Relaxed point defects in Bi3ScO6 (R-3)

Each is one defect in a periodic cell, named by the atoms that it adds and removes. Nearby atoms may have rearranged, and its site needn't be the most stable one. Unless it was free, the lattice is the bulk crystal's, which may come from another functional.

Pb in place of one Bi atom (Bi17O36PbSc6, charge +1), loosely relaxed in r2SCAN:
60
Lattice="5.1096 -8.8501 0 -5.1096 -8.8501 0 0 0 -10.6471" pbc="T T T"
O 1.73 -12.295 -10.003
O -0.498 -10.088 -10.021
O -1.22 -13.495 -9.902
O -4.195 -7.273 -9.425
O 3.464 -8.487 -9.296
Bi 0.823 -8.236 -9.28
Bi -2.412 -5.488 -9.251
Bi 1.573 -4.028 -9.26
O 0.64 -1.439 -9.314
Sc 0.013 -11.813 -8.875
Pb -0.92 -15.332 -8.52
Bi 3.587 -10.668 -8.541
Bi -2.702 -9.286 -8.499
O -0.925 -7.189 -8.463
O -0.562 -4.317 -8.463
O 1.896 -6.074 -8.389
O -1.802 -11.284 -7.806
O 1.261 -10.572 -7.771
O 0.327 -13.576 -7.733
Sc 0.027 -5.882 -7.085
O -0.58 -15.898 -6.467
O 3.859 -10.206 -6.477
O -3.356 -9.301 -6.46
O 0.663 -7.428 -5.818
O -1.632 -5.699 -5.849
O 1.018 -4.525 -5.817
Bi 0.783 -14.131 -5.698
Bi -2.434 -11.367 -5.705
Bi 1.548 -9.96 -5.713
Sc 5.095 -8.857 -5.341
Bi -1.57 -7.765 -4.989
Bi 2.42 -6.331 -4.961
O 1.653 -12 -4.856
O -0.669 -10.272 -4.872
Bi -0.834 -3.596 -4.948
O -1.025 -13.167 -4.841
O -3.843 -7.536 -4.255
O 3.322 -8.433 -4.244
O 0.489 -1.737 -4.197
Sc -0.02 -11.818 -3.543
O -1.269 -7.18 -2.937
O 1.803 -6.334 -2.873
O -0.463 -4.132 -2.881
O 0.663 -13.361 -2.254
O -1.679 -11.618 -2.204
O 0.993 -10.478 -2.248
Bi 2.673 -8.459 -2.185
Bi -3.511 -6.947 -2.189
Bi 0.82 -2.293 -2.124
Sc 0 -5.907 -1.781
O -0.696 -16.138 -1.399
Bi -1.588 -13.782 -1.44
Bi 2.391 -12.234 -1.408
Bi -0.862 -9.526 -1.437
O -3.439 -8.997 -1.273
O 4.095 -10.158 -1.247
O 0.483 -7.666 -0.666
O -1.797 -5.49 -0.657
O 1.279 -4.614 -0.657
Sc -0.002 -17.591 -0.04

Pb in place of one Bi atom (Bi47O96PbSc16, charge -1), relaxed in r2SCAN:
160
Lattice="10.2192 5.9001 7.0981 -10.2192 5.9001 7.0981 0 -11.8001 7.0981" pbc="T T T"
Sc 5.101 2.935 3.553
O -1.305 -1.22 4.178
O 1.753 -0.437 4.177
O -0.484 1.823 4.33
O -4.429 1.409 4.835
O 0.993 -4.557 4.858
Bi 2.704 -2.533 4.934
O 3.455 3.125 4.874
Bi -3.527 -1.066 4.953
Bi 0.817 3.588 4.953
Sc -0.005 0.028 5.321
Bi -0.825 -3.579 5.694
Bi 3.528 1.057 5.702
Bi -2.678 2.511 5.688
O -3.445 -3.141 5.792
O 4.454 -1.424 5.784
O -1.002 4.59 5.78
O 0.455 -1.766 6.431
O -1.783 0.449 6.458
O 1.313 1.234 6.491
Sc 5.109 -2.96 7.102
Sc -5.11 -2.944 7.1
Sc 10.208 5.885 7.106
O -1.307 -7.086 7.74
O 1.755 -6.345 7.745
O -6.36 1.621 7.743
O -5.566 4.678 7.733
O 4.611 4.689 7.745
O -0.484 -4.113 7.751
O 3.853 1.631 7.759
O -3.325 2.482 7.766
O 6.886 2.494 7.754
O 1.122 -10.549 8.324
O 8.456 5.959 8.256
O -4.449 -4.489 8.406
O 3.454 -2.761 8.413
O -4.105 -1.607 8.411
O 6.118 -1.616 8.406
O -9.575 4.331 8.386
O 0.649 4.36 8.408
O -1.674 6.097 8.403
Bi 2.667 -8.441 8.522
Bi -3.538 -6.958 8.51
Bi 0.833 -2.303 8.498
Bi -2.416 0.433 8.519
Bi 7.82 0.408 8.5
Bi -8.643 1.866 8.509
Bi 1.591 1.867 8.527
Bi -4.282 6.536 8.512
Bi 5.95 6.554 8.507
Sc 0.012 -5.882 8.896
Sc -5.106 2.934 8.882
Sc 5.112 2.945 8.875
Pb -0.883 -9.468 9.222
Bi 3.527 -4.826 9.246
Bi -5.951 -0.653 9.243
Bi 4.282 -0.655 9.246
Bi -1.569 4.026 9.238
Bi 8.619 4.001 9.226
Bi -7.822 5.496 9.205
Bi 2.411 5.48 9.233
O -3.515 -9.04 9.291
O 4.438 -7.328 9.348
Bi -2.702 -3.373 9.252
O -0.652 1.54 9.342
O 9.582 1.495 9.315
O -6.131 7.492 9.345
O -0.989 -1.356 9.358
O -8.545 -0.213 9.353
O 1.684 -0.185 9.383
O 4.064 7.512 9.353
O 0.583 -7.549 10.04
O -1.752 -5.428 10.021
O 1.275 -4.525 9.984
O -4.584 1.178 10
O 5.608 1.188 10.001
O -6.858 3.303 10.007
O 3.357 3.395 10.004
O -3.843 4.246 10.006
O 6.372 4.242 10.001
Sc -10.217 -0.012 10.65
Sc 0 0 10.656
O -6.371 -4.266 11.299
O 3.842 -4.248 11.299
O -3.354 -3.385 11.303
O 6.874 -3.393 11.309
O -5.609 -1.203 11.303
O 4.627 -1.197 11.301
O -1.266 4.581 11.299
O 1.762 5.448 11.289
O -0.531 7.629 11.294
O -4.096 -7.488 11.924
O 8.54 0.179 11.933
O -4.432 7.289 11.944
O 6.118 -7.526 11.956
O -9.571 -1.55 11.974
O 0.649 -1.524 11.984
O -1.674 0.202 11.954
O 0.997 1.345 11.971
O 3.464 9.054 11.983
Bi 0.841 9.508 12.036
Bi -2.404 -5.47 12.073
Bi 7.822 -5.493 12.07
Bi -8.662 -4.057 12.062
Bi 1.588 -4 12.066
Bi -4.276 0.639 12.064
Bi 5.948 0.652 12.062
Bi 2.698 3.382 12.056
Bi -3.539 4.819 12.058
Sc -5.12 -2.955 12.43
Sc 5.113 -2.949 12.428
Sc 0.001 5.896 12.419
Bi -5.933 -6.561 12.78
Bi 4.268 -6.559 12.793
O -8.571 -6.146 12.827
Bi -1.577 -1.871 12.795
Bi 8.644 -1.855 12.808
Bi -7.809 -0.446 12.797
Bi 2.406 -0.415 12.796
Bi -0.843 2.302 12.793
Bi 3.538 6.972 12.787
Bi -2.7 8.419 12.78
O -0.996 10.443 12.817
O 9.576 -4.377 12.867
O -0.654 -4.339 12.906
O -6.12 1.602 12.893
O 4.104 1.613 12.892
O -3.448 2.739 12.892
O 4.43 4.498 12.906
O 1.707 -6.032 12.951
O 3.342 -2.498 13.545
O 0.495 4.141 13.547
O -1.759 6.33 13.548
O 1.286 7.174 13.548
O -4.618 -4.695 13.561
O 5.592 -4.704 13.555
O -6.884 -2.496 13.557
O -3.852 -1.645 13.555
O 6.364 -1.627 13.554
Sc 0.014 -5.892 14.197
O -1.284 -1.294 14.847
O 1.756 -0.428 14.843
O -0.506 1.753 14.853
O 0.992 -4.566 15.545
O -4.451 1.398 15.51
O 3.449 3.154 15.51
Bi 2.688 -2.528 15.609
Bi -3.556 -1.086 15.613
Bi 0.838 3.592 15.604
Sc -0.008 -0.003 15.968
Bi -0.852 -3.612 16.344
Bi 3.533 1.071 16.344
O -3.455 -3.159 16.436
Bi -2.703 2.51 16.352
O -1 4.537 16.439
O 4.402 -1.39 16.461
O 0.5 -1.761 17.076
O -1.767 0.442 17.105
O 1.263 1.302 17.096
Sc 5.102 -2.945 17.74

Pb in place of one Bi atom (Bi47O96PbSc16, atomic moments summing to 0.9 μB), loosely relaxed in r2SCAN:
160
Lattice="10.2192 5.9001 7.0981 -10.2192 5.9001 7.0981 0 -11.8001 7.0981" pbc="T T T"
Sc -5.093 2.944 3.552
O -1.276 -1.276 4.187
O 1.752 -0.434 4.189
O -0.517 1.809 4.279
O 1.003 -4.557 4.854
Bi 2.694 -2.517 4.948
O -4.44 1.408 4.853
O 3.442 3.142 4.859
Bi -3.537 -1.075 4.951
Bi 0.812 3.589 4.958
Sc -0.006 0.009 5.328
Bi -0.841 -3.607 5.688
Bi 3.534 1.078 5.695
Bi -2.691 2.519 5.701
O -3.446 -3.146 5.788
O 4.443 -1.41 5.786
O -1.007 4.564 5.801
O 0.483 -1.754 6.446
O -1.774 0.443 6.458
O 1.277 1.287 6.462
Sc 5.101 -2.949 7.096
O 1.754 -6.357 7.748
O -0.503 -4.169 7.739
O -6.385 1.648 7.748
O 6.875 2.502 7.749
O -5.604 4.703 7.744
O 4.624 4.703 7.744
O -1.252 -7.304 7.78
O 3.84 1.645 7.752
O -3.344 2.494 7.766
O 8.513 6.08 8.349
O 1.026 -10.437 8.358
O -4.452 -4.489 8.404
O 3.437 -2.754 8.407
O -4.111 -1.605 8.407
O 6.106 -1.607 8.402
O -9.577 4.381 8.399
O 0.663 4.362 8.411
O -1.664 6.101 8.411
Bi 2.677 -8.437 8.505
Bi -3.536 -6.973 8.504
Bi 0.829 -2.301 8.502
Bi -2.415 0.429 8.515
Bi 7.806 0.428 8.503
Bi -8.647 1.874 8.503
Bi 1.575 1.866 8.512
Bi -4.279 6.549 8.506
Bi 5.95 6.528 8.495
Sc 0.004 -5.902 8.881
Sc 5.11 2.948 8.874
Sc -5.113 2.953 8.872
Pb -0.886 -9.475 9.239
Bi 3.533 -4.83 9.236
Bi -2.705 -3.377 9.239
Bi -5.95 -0.652 9.241
Bi 4.273 -0.65 9.241
Bi -1.574 4.032 9.241
Bi 8.644 4.03 9.232
Bi -7.826 5.486 9.229
Bi 2.408 5.473 9.24
O -3.387 -9.042 9.342
O 4.445 -7.313 9.337
O -1.005 -1.349 9.342
O -8.559 -0.189 9.338
O 1.662 -0.208 9.34
O -0.658 1.537 9.337
O 9.551 1.545 9.343
O -6.12 7.504 9.337
O 4.122 7.517 9.331
O 0.49 -7.631 10.02
O -1.767 -5.451 9.993
O 1.265 -4.603 9.994
O -4.639 1.198 10.001
O 5.601 1.196 9.999
O -6.884 3.415 9.988
O 3.347 3.403 9.998
O -3.841 4.256 9.997
O 6.378 4.254 9.993
Sc 5.102 -8.851 10.644
Sc -0.004 -0.004 10.649
Sc 10.212 -0.001 10.652
O -6.382 -4.255 11.294
O 3.841 -4.259 11.292
O -3.351 -3.399 11.296
O 6.878 -3.396 11.292
O -5.61 -1.199 11.298
O 4.619 -1.201 11.299
O -1.274 4.599 11.298
O 1.765 5.453 11.298
O -0.494 7.656 11.3
O -4.101 -7.501 11.948
O 3.459 9.045 11.941
O 6.11 -7.512 11.951
Bi 7.805 -5.485 12.04
Bi -8.644 -4.027 12.041
O -9.561 -1.543 11.952
O 0.654 -1.538 11.962
O -1.672 0.199 11.952
O 8.558 0.19 11.974
O 1.002 1.343 11.952
O -4.449 7.307 11.955
Bi -2.41 -5.472 12.053
Bi 1.574 -4.028 12.055
Bi 5.945 0.647 12.057
Bi -4.285 0.65 12.057
Bi 2.699 3.376 12.054
Bi -3.539 4.823 12.055
Bi 0.832 9.51 12.051
Sc -5.115 -2.951 12.422
Sc 5.11 -2.956 12.418
Sc -0.002 5.902 12.421
Bi 4.265 -6.557 12.782
Bi -5.941 -6.549 12.784
O 9.551 -4.355 12.848
Bi -1.579 -1.871 12.79
Bi 8.649 -1.902 12.789
Bi -7.816 -0.43 12.792
Bi 2.405 -0.428 12.788
Bi -0.836 2.3 12.784
Bi 3.536 6.978 12.789
Bi -2.703 8.424 12.786
O -8.56 -6.096 12.875
O 1.676 -6.076 12.911
O -0.659 -4.357 12.886
O -6.124 1.61 12.886
O 4.105 1.606 12.887
O -3.45 2.751 12.888
O 4.445 4.492 12.887
O -1.002 10.463 12.873
O -4.621 -4.705 13.544
O 5.601 -4.711 13.537
O -6.886 -2.509 13.548
O 3.343 -2.509 13.543
O 6.384 -1.656 13.545
O -3.847 -1.648 13.544
O 0.488 4.148 13.544
O -1.764 6.352 13.546
O 1.274 7.202 13.544
Sc 0.004 -5.893 14.199
Sc 10.207 -5.87 14.187
Sc 5.109 2.951 14.192
O -1.273 -1.305 14.844
O 1.768 -0.451 14.844
O -0.49 1.755 14.842
O 1.005 -4.55 15.513
O -4.458 1.41 15.504
O 3.439 3.141 15.5
Bi 2.707 -2.531 15.603
Bi -3.548 -1.082 15.602
Bi 0.828 3.6 15.602
Sc -0.001 -0.002 15.964
Bi -0.836 -3.594 16.34
Bi 3.533 1.08 16.334
Bi -2.703 2.523 16.329
O -3.45 -3.15 16.435
O 4.477 -1.423 16.418
O -1.009 4.559 16.439
O 0.488 -1.749 17.094
O -1.771 0.448 17.08
O 1.273 1.306 17.082

Sr in place of one Sc atom (Bi18O36Sc5Sr, charge -1), loosely relaxed in r2SCAN:
60
Lattice="5.1096 -8.8501 0 -5.1096 -8.8501 0 0 0 -10.6471" pbc="T T T"
O -1.288 -13.108 -10.026
O 1.781 -12.255 -10.029
O -0.479 -10.03 -10.034
O -4.085 -7.494 -9.357
O 3.432 -8.646 -9.336
O 0.657 -1.549 -9.332
Bi 0.863 -8.228 -9.215
Bi -2.449 -5.488 -9.217
Bi 1.58 -3.985 -9.219
Sc 0 -11.797 -8.931
Bi -0.892 -15.316 -8.608
Bi 3.489 -10.811 -8.597
Bi -2.602 -9.266 -8.602
O -1.011 -7.257 -8.424
O 1.68 -6.09 -8.435
O -0.665 -4.352 -8.44
O 0.482 -13.519 -7.831
O -1.745 -11.368 -7.836
O 1.243 -10.5 -7.835
Sc 0 -5.9 -7.125
O -0.748 -15.693 -6.504
O 3.744 -10.506 -6.492
O -2.997 -9.206 -6.499
O 0.653 -7.422 -5.822
O -1.65 -5.706 -5.835
O 0.995 -4.565 -5.842
Bi 0.784 -14.08 -5.727
Bi -2.378 -11.342 -5.733
Bi 1.578 -9.976 -5.727
Sr 5.108 -8.849 -5.325
Bi -1.582 -7.718 -4.921
Bi 2.373 -6.354 -4.913
Bi -0.787 -3.621 -4.921
O -0.999 -13.135 -4.805
O 1.643 -11.994 -4.814
O -0.657 -10.277 -4.826
O 2.994 -8.493 -4.148
O -3.748 -7.196 -4.15
O 0.738 -2.006 -4.143
Sc -0.006 -11.799 -3.521
O -1.244 -7.195 -2.811
O 1.745 -6.331 -2.808
O -0.486 -4.179 -2.816
O 0.66 -13.345 -2.205
O -1.684 -11.607 -2.211
O 1.008 -10.44 -2.227
Bi 2.593 -8.431 -2.047
Bi -3.496 -6.886 -2.045
Bi 0.883 -2.385 -2.038
Sc -0.001 -5.899 -1.715
Bi -1.585 -13.71 -1.427
Bi 2.449 -12.209 -1.429
Bi -0.864 -9.47 -1.431
O -0.658 -16.153 -1.318
O 4.081 -10.206 -1.287
O -3.434 -9.053 -1.311
O 0.476 -7.667 -0.612
O -1.782 -5.44 -0.616
O 1.285 -4.585 -0.619
Sc 0 -0.001 0.001

Sr in place of one Sc atom (Bi18O36Sc5Sr, charge +1), loosely relaxed in r2SCAN:
60
Lattice="5.1096 -8.8501 0 -5.1096 -8.8501 0 0 0 -10.6471" pbc="T T T"
Sc 5.064 -8.875 -10.608
O -1.258 -13.096 -10.065
O 1.877 -12.149 -9.974
O -0.471 -10.016 -9.955
O 3.326 -8.703 -9.373
O -4.119 -7.523 -9.331
Bi -2.447 -5.579 -9.261
Bi 1.546 -3.939 -9.276
O 0.683 -1.556 -9.331
Bi 0.925 -8.221 -9.174
Sc 0.011 -11.796 -8.913
Bi -0.907 -15.266 -8.65
Bi 3.456 -10.939 -8.623
Bi -2.592 -9.269 -8.575
O -0.677 -4.351 -8.55
O 1.672 -6.04 -8.412
O -1.059 -7.187 -8.347
O 0.449 -13.571 -7.89
O -1.733 -11.396 -7.785
O 1.298 -10.57 -7.762
Sc 0.02 -5.817 -7.165
O -0.755 -15.653 -6.511
O 3.811 -10.916 -6.366
O -2.944 -9.234 -6.445
O 0.867 -4.319 -5.887
Bi 0.752 -14.146 -5.79
O 0.678 -7.34 -5.829
Bi -2.31 -11.338 -5.726
Bi 1.59 -9.957 -5.682
O -1.597 -5.49 -5.725
Sr 5.088 -8.868 -5.43
O -0.86 -13.059 -4.87
O -0.496 -10.246 -4.867
Bi -1.542 -7.667 -4.928
Bi 2.363 -6.347 -4.892
Bi -0.893 -3.593 -4.92
O 2.002 -11.928 -4.617
O 3.01 -8.369 -4.202
O -3.732 -7.224 -4.232
O 0.398 -2.033 -4.16
Sc 0.079 -11.798 -3.486
O -0.638 -4.228 -2.927
O -1.242 -7.322 -2.811
O 1.701 -6.378 -2.806
O -1.627 -11.575 -2.279
O 0.631 -13.357 -2.183
O 1.016 -10.434 -2.171
Bi -3.541 -6.937 -2.089
Bi 0.828 -2.36 -2.054
Bi 2.576 -8.378 -2.05
Sc -0.031 -5.945 -1.715
Bi -1.55 -13.683 -1.459
Bi 2.461 -12.178 -1.419
Bi -0.866 -9.508 -1.382
O -3.511 -9.097 -1.354
O -0.69 -16.145 -1.293
O 4.084 -10.316 -1.209
O -1.826 -5.535 -0.668
O 1.193 -4.518 -0.68
O 0.563 -7.658 -0.583

Sr in place of one Sc atom (Bi18O36Sc5Sr, atomic moments summing to 0.9 μB), loosely relaxed in r2SCAN:
60
Lattice="5.1096 -8.8501 0 -5.1096 -8.8501 0 0 0 -10.6471" pbc="T T T"
Sr 5.102 -8.858 -10.643
O -1.103 -13.278 -10.017
O 1.768 -11.986 -10.03
O -0.724 -10.126 -10.01
Bi 0.907 -8.152 -9.216
Bi -2.387 -5.594 -9.218
Bi 1.476 -4.002 -9.21
O 0.799 -1.768 -9.157
O 3.208 -8.66 -9.114
O -4.008 -7.315 -9.139
Sc -0.012 -11.806 -8.913
Bi -0.807 -15.313 -8.45
Bi 3.417 -10.756 -8.447
Bi -2.635 -9.358 -8.449
O -1.066 -7.184 -8.389
O 1.639 -6.203 -8.413
O -0.556 -4.359 -8.417
O 0.374 -13.521 -7.684
O -1.744 -11.322 -7.711
O 1.263 -10.562 -7.701
Sc -0.002 -5.915 -7.083
O -0.477 -15.922 -6.399
O 3.788 -10.186 -6.385
O -3.326 -9.345 -6.392
O 0.665 -7.465 -5.815
O -1.68 -5.714 -5.819
O 1.006 -4.545 -5.836
Bi -2.442 -11.387 -5.655
Bi 0.828 -14.117 -5.65
Bi 1.571 -9.925 -5.647
Sc -0.005 -0.011 -5.318
Bi -1.588 -7.797 -4.992
Bi 2.423 -6.335 -4.985
Bi -0.837 -3.608 -4.986
O -1.02 -13.184 -4.799
O 1.66 -12.011 -4.825
O -0.683 -10.26 -4.828
O -3.8 -7.547 -4.25
O 3.314 -8.381 -4.248
O 0.473 -1.806 -4.241
Sc -0.016 -11.808 -3.556
O -1.275 -7.16 -2.939
O 1.732 -6.393 -2.93
O -0.387 -4.198 -2.949
O 1.053 -10.539 -2.254
O 0.541 -13.354 -2.214
O -1.658 -11.518 -2.229
Bi 2.622 -8.368 -2.195
Bi -3.422 -6.964 -2.19
Bi 0.786 -2.41 -2.186
Sc 0 -5.916 -1.727
O -0.817 -15.953 -1.484
O 3.985 -10.388 -1.51
O -3.215 -9.051 -1.51
Bi -1.494 -13.724 -1.429
Bi 2.377 -12.129 -1.423
Bi -0.924 -9.564 -1.424
O 0.703 -7.602 -0.632
O -1.782 -5.735 -0.611
O 1.096 -4.452 -0.623

Pd in place of one Bi atom (Bi17O36PdSc6, charge -1), relaxed in r2SCAN:
60
Lattice="5.1096 -8.8501 0 -5.1096 -8.8501 0 0 0 -10.6471" pbc="T T T"
Sc -0.043 -17.588 -10.582
O 1.717 -12.273 -10.007
O -0.444 -10.116 -9.981
O -1.308 -13.305 -9.749
O -3.759 -7.559 -9.665
O 3.211 -8.882 -9.63
O 0.605 -1.474 -9.346
Bi 0.994 -8.228 -9.231
Bi -2.507 -5.658 -9.243
Bi 1.492 -3.996 -9.164
Sc 0.017 -11.813 -8.831
Bi 3.497 -10.779 -8.56
Bi -2.654 -9.234 -8.555
O -0.594 -4.458 -8.459
O 1.802 -6.139 -8.39
O -1.04 -7.272 -8.35
Pd -1.206 -14.576 -8.11
O 0.551 -13.636 -7.756
O -1.674 -11.346 -7.658
O 1.289 -10.557 -7.731
Sc -0.005 -5.93 -7.101
O 3.781 -10.027 -6.522
O -3.381 -9.203 -6.499
O -0.714 -15.697 -6.404
O 0.999 -4.506 -5.864
O -1.648 -5.693 -5.791
Bi -2.409 -11.333 -5.679
Bi 1.597 -9.925 -5.679
O 0.647 -7.424 -5.744
Bi 0.781 -14.149 -5.64
Sc 5.056 -8.777 -5.408
Bi -1.537 -7.779 -4.96
Bi -0.851 -3.614 -4.972
Bi 2.44 -6.267 -4.941
O -1.039 -13.113 -4.805
O 1.683 -11.944 -4.795
O -0.693 -10.24 -4.771
O -3.89 -7.445 -4.27
O 3.306 -8.368 -4.235
O 0.406 -1.656 -4.249
Sc -0.006 -11.815 -3.494
O -0.498 -4.219 -2.956
O -1.218 -7.237 -2.901
O 1.894 -6.234 -2.774
O 0.692 -13.383 -2.243
O 1.006 -10.468 -2.208
Bi -3.536 -6.987 -2.156
Bi 0.817 -2.203 -2.197
O -1.613 -11.645 -2.101
Bi 2.717 -8.456 -2.143
Sc 0.015 -5.901 -1.754
O -3.507 -9.09 -1.454
O -0.664 -16.129 -1.376
Bi 2.414 -12.278 -1.379
O 4.123 -10.161 -1.383
Bi -0.805 -9.541 -1.365
Bi -1.624 -13.759 -1.293
O -1.793 -5.505 -0.662
O 0.55 -7.665 -0.616
O 1.263 -4.607 -0.569

Pd in place of one Bi atom (Bi17O36PdSc6, charge +1), loosely relaxed in r2SCAN:
60
Lattice="5.1096 -8.8501 0 -5.1096 -8.8501 0 0 0 -10.6471" pbc="T T T"
Sc -0.069 -17.417 -10.594
O -1.292 -13.713 -9.97
O 1.715 -12.365 -9.966
O -0.646 -10.228 -9.99
O 3.413 -8.06 -9.385
O 0.792 -15.888 -9.349
Bi 1.739 -4.109 -9.277
O 0.631 -1.304 -9.283
Bi 1.047 -8.078 -9.229
Bi -2.448 -5.535 -9.23
Sc 0.015 -11.865 -8.858
Pd -0.919 -15.232 -8.538
Bi 3.683 -10.891 -8.502
Bi -2.635 -9.372 -8.476
O -0.781 -7.013 -8.547
O -0.617 -4.121 -8.358
O 1.92 -6.043 -8.25
O -1.872 -11.338 -7.811
O 0.031 -13.633 -7.747
O 1.322 -10.862 -7.69
Sc 0.011 -5.783 -7.053
O -0.477 -16.049 -6.703
O 3.933 -10.379 -6.449
O -3.315 -9.431 -6.42
Bi 0.745 -14.269 -5.774
O 0.601 -7.383 -5.809
O -1.642 -5.699 -5.827
O 1.031 -4.486 -5.758
Bi 1.563 -10.051 -5.724
Bi -2.465 -11.377 -5.65
Sc -0.008 -0.036 -5.402
Bi -1.504 -7.751 -4.994
Bi 2.432 -6.347 -5.012
O -0.599 -10.349 -4.911
Bi -0.843 -3.584 -4.85
O -0.95 -13.35 -4.699
O 1.724 -11.991 -4.749
O -3.918 -7.448 -4.361
O 3.345 -8.437 -4.31
O 0.541 -1.724 -4.134
Sc 0.006 -11.865 -3.527
O -1.25 -7.137 -2.961
O 1.814 -6.292 -2.933
O -0.463 -4.082 -2.761
O 0.693 -13.359 -2.179
O -1.695 -11.543 -2.239
O 0.995 -10.514 -2.174
Bi 2.686 -8.482 -2.229
Bi -3.528 -6.919 -2.243
Bi 0.819 -2.217 -2.032
Sc 0.011 -5.918 -1.755
O -0.707 -16.072 -1.5
Bi -1.613 -13.873 -1.526
Bi 2.391 -12.242 -1.365
Bi -0.865 -9.59 -1.37
O 4.079 -10.034 -1.189
O -3.464 -8.888 -1.191
O 1.302 -4.656 -0.657
O 0.651 -7.631 -0.617
O -1.83 -5.566 -0.628

Pd in place of one Bi atom (Bi17O36PdSc6, charge -3), loosely relaxed in r2SCAN:
60
Lattice="5.1096 -8.8501 0 -5.1096 -8.8501 0 0 0 -10.6471" pbc="T T T"
O -1.343 -12.933 -10.009
O 1.716 -12.195 -10.04
O -0.391 -9.99 -9.963
O -3.896 -7.459 -9.986
O 3.08 -8.854 -9.729
O 0.473 -1.446 -9.344
Bi 0.952 -8.217 -9.217
Bi -2.596 -5.433 -9.185
Bi 1.663 -4.016 -9.215
Sc -0.024 -11.735 -8.813
Bi 3.497 -10.78 -8.539
Bi -2.843 -9.009 -8.435
O 1.548 -6.011 -8.426
O -1.218 -7.239 -8.249
O -0.867 -4.325 -8.232
Pd 0.281 -16.09 -8.146
O 1.195 -10.285 -7.76
O -1.787 -11.488 -7.692
O 0.843 -13.179 -7.641
Sc -0.091 -5.913 -7.131
O 3.818 -10.099 -6.484
O -0.519 -15.89 -6.285
O -3.267 -9.349 -6.284
O 0.691 -7.471 -5.829
O 0.996 -4.581 -5.809
Bi 0.835 -14.116 -5.743
Bi -2.41 -11.403 -5.668
Bi 1.577 -9.875 -5.67
O -1.646 -5.726 -5.63
Sc 5.094 -8.827 -5.32
Bi 2.405 -6.313 -5.032
Bi -0.873 -3.625 -4.976
O -0.97 -13.144 -4.866
O -0.646 -10.287 -4.873
Bi -1.611 -7.794 -4.888
O 1.732 -11.956 -4.744
O 3.282 -8.428 -4.243
O 0.391 -1.751 -4.182
O -3.804 -7.605 -4.135
Sc 0.01 -11.811 -3.547
O 1.753 -6.328 -2.941
O -0.537 -4.216 -2.945
O -1.248 -7.295 -2.814
O -1.703 -11.655 -2.295
O 0.923 -10.399 -2.262
O 0.641 -13.341 -2.211
Bi 2.628 -8.421 -2.195
Bi 0.795 -2.27 -2.153
Bi -3.59 -7.028 -2.058
Sc -0.014 -5.895 -1.761
O -0.701 -16.181 -1.491
Bi -1.599 -13.662 -1.383
Bi 2.435 -12.265 -1.42
O 4.047 -10.218 -1.411
Bi -0.838 -9.459 -1.352
O -3.564 -9.136 -1.448
O 0.48 -7.675 -0.661
O -1.732 -5.334 -0.64
O 1.301 -4.668 -0.629
Sc 4.931 -8.813 -0.009

Pd in place of one Bi atom (Bi17O36PdSc6, charge -2, atomic moments summing to 1 μB), loosely relaxed in r2SCAN:
60
Lattice="5.1096 -8.8501 0 -5.1096 -8.8501 0 0 0 -10.6471" pbc="T T T"
Sc 5.034 -8.722 -10.558
O 1.731 -12.239 -10.018
O -0.443 -10.081 -9.971
O -1.306 -13.125 -9.916
O 3.172 -8.859 -9.63
O -3.797 -7.544 -9.64
O 0.571 -1.447 -9.323
Bi 0.975 -8.233 -9.217
Bi -2.545 -5.608 -9.222
Bi 1.529 -4.034 -9.187
Sc 0.015 -11.814 -8.825
Bi 3.498 -10.789 -8.561
Bi -2.664 -9.211 -8.553
O 1.642 -6.129 -8.462
O -0.656 -4.409 -8.415
O -1.124 -7.263 -8.306
Pd -1.239 -14.655 -8.146
O 0.638 -13.525 -7.711
O -1.687 -11.356 -7.674
O 1.286 -10.504 -7.746
Sc -0.045 -5.921 -7.111
O 3.8 -10.048 -6.511
O -3.351 -9.202 -6.481
O -0.56 -15.798 -6.285
O 0.691 -7.426 -5.8
O 1.011 -4.535 -5.849
Bi 0.779 -14.154 -5.676
Bi -2.398 -11.357 -5.685
Bi 1.63 -9.899 -5.685
O -1.647 -5.701 -5.737
Sc -0.022 -17.628 -5.381
Bi 2.438 -6.297 -4.978
Bi -0.843 -3.616 -4.966
Bi -1.56 -7.793 -4.94
O -1.014 -13.077 -4.839
O -0.692 -10.232 -4.788
O 1.735 -11.897 -4.75
O 3.291 -8.42 -4.221
O -3.802 -7.559 -4.193
O 0.427 -1.695 -4.218
Sc 0.023 -11.783 -3.526
O -1.222 -7.262 -2.874
O 1.805 -6.311 -2.855
O -0.507 -4.214 -2.943
O 0.676 -13.35 -2.233
O -1.625 -11.611 -2.166
O 1.002 -10.436 -2.21
Bi 0.812 -2.209 -2.163
Bi 2.693 -8.435 -2.135
Bi -3.534 -7.006 -2.113
Sc 0.01 -5.909 -1.761
O -0.65 -16.137 -1.393
Bi 2.426 -12.272 -1.389
O 4.114 -10.166 -1.356
Bi -0.805 -9.518 -1.357
O -3.506 -9.094 -1.396
Bi -1.595 -13.684 -1.341
O -1.789 -5.471 -0.653
O 0.526 -7.664 -0.609
O 1.266 -4.616 -0.602
